Relaxed surfaces of Zn2As3ReO13 (P-3)

Miller indices refer to the conventional cell with roughly a = 4.8 Å, c = 21.6 Å. A slab's termination, or an adsorbate's site, needn't be the most stable one. Unless it was free, the lattice is the bulk crystal's, which may come from another functional.

A (0001) slab (6 As, 26 O, 2 Re and 4 Zn atoms), relaxed in r2SCAN+rVV10:
38
Lattice="4.8109 0 0 -2.4055 4.1664 0 0 0 35.165" pbc="T T F"
O 2.405 1.389 7.275
Re 2.405 1.389 8.969
O 1.553 0.007 9.588
O 4.028 1.341 9.588
O 1.636 2.818 9.588
Zn 0 0 10.915
O 3.042 0.003 12.107
O 0.888 1.531 12.107
O 3.287 2.632 12.107
As 2.405 1.389 13.127
As 0 2.778 13.11
O -0.872 1.514 14.124
O 1.53 2.654 14.124
O -0.658 4.164 14.124
Zn 0 0 15.353
O 3.058 0 16.577
O 0.877 1.518 16.577
O -1.529 2.648 16.577
As 2.405 1.389 17.583
As 0 2.778 17.582
O 1.753 0 18.589
O -0.876 1.518 18.589
O 1.529 2.648 18.589
Zn 0 0 19.812
O 3.064 0.002 21.041
O 0.876 1.512 21.041
O 3.277 2.652 21.041
As 0 2.778 22.038
As 2.405 1.389 22.055
O -0.882 1.534 23.058
O 1.518 2.636 23.058
O -0.636 4.163 23.058
Zn 0 0 24.25
O 0.77 1.348 25.577
O -1.623 2.825 25.577
O 0.853 4.159 25.577
Re 0 2.778 26.197
O 0 2.778 27.89

A (0001) slab (12 As, 52 O, 4 Re and 8 Zn atoms), relaxed in r2SCAN+rVV10 with the first 40 atoms held:
76
Lattice="4.8109 0 0 -2.4055 4.1664 0 0 0 56.0268" pbc="T T F"
As 2.405 1.389 17.583
As 0 2.778 17.582
O 1.753 0 18.589
O -0.876 1.518 18.589
O 1.529 2.648 18.589
Zn 0 0 19.812
O 3.064 0.002 21.041
O 0.875 1.512 21.041
O 3.277 2.652 21.041
As 0 2.778 22.038
As 2.405 1.389 22.054
O -0.882 1.534 23.058
O 1.518 2.635 23.058
O -0.636 4.163 23.058
Zn 0 0 24.245
O 0.759 1.351 25.574
O -1.615 2.834 25.574
O 0.857 4.148 25.574
Re 0 2.778 26.204
O 0 2.778 27.905
O 2.405 1.389 28.122
Re 2.405 1.389 29.823
O 1.549 0.018 30.453
O 4.021 1.332 30.453
O 1.647 2.816 30.453
Zn 0 0 31.781
O 3.041 0.003 32.969
O 0.887 1.531 32.969
O 3.288 2.632 32.969
As 2.405 1.389 33.989
As 0 2.778 33.973
O -0.872 1.514 34.986
O 1.53 2.654 34.986
O -0.658 4.164 34.986
Zn 0 0 36.215
O 3.058 0 37.438
O 0.877 1.518 37.438
O -1.529 2.648 37.438
As 2.405 1.389 38.445
As 0 2.778 38.444
O 2.405 1.389 7.275
Re 2.405 1.389 8.969
O 1.553 0.007 9.588
O 4.028 1.341 9.588
O 1.636 2.818 9.588
Zn 0 0 10.915
O 3.042 0.003 12.107
O 0.888 1.531 12.107
O 3.287 2.632 12.107
As 2.405 1.389 13.127
As 0 2.778 13.11
O -0.872 1.514 14.124
O 1.53 2.654 14.124
O -0.658 4.164 14.124
Zn 0 0 15.353
O 3.058 0 16.577
O 0.877 1.518 16.577
O -1.529 2.648 16.577
O 1.753 0 39.45
O -0.876 1.518 39.45
O 1.529 2.648 39.45
Zn 0 0 40.674
O 3.064 0.002 41.903
O 0.876 1.512 41.903
O 3.277 2.652 41.903
As 2.405 1.389 42.917
As 0 2.778 42.9
O -0.882 1.534 43.92
O 1.518 2.636 43.92
O -0.636 4.163 43.92
Zn 0 0 45.112
O 0.77 1.348 46.439
O -1.623 2.825 46.439
O 0.853 4.159 46.439
Re 0 2.778 47.058
O 0 2.778 48.751
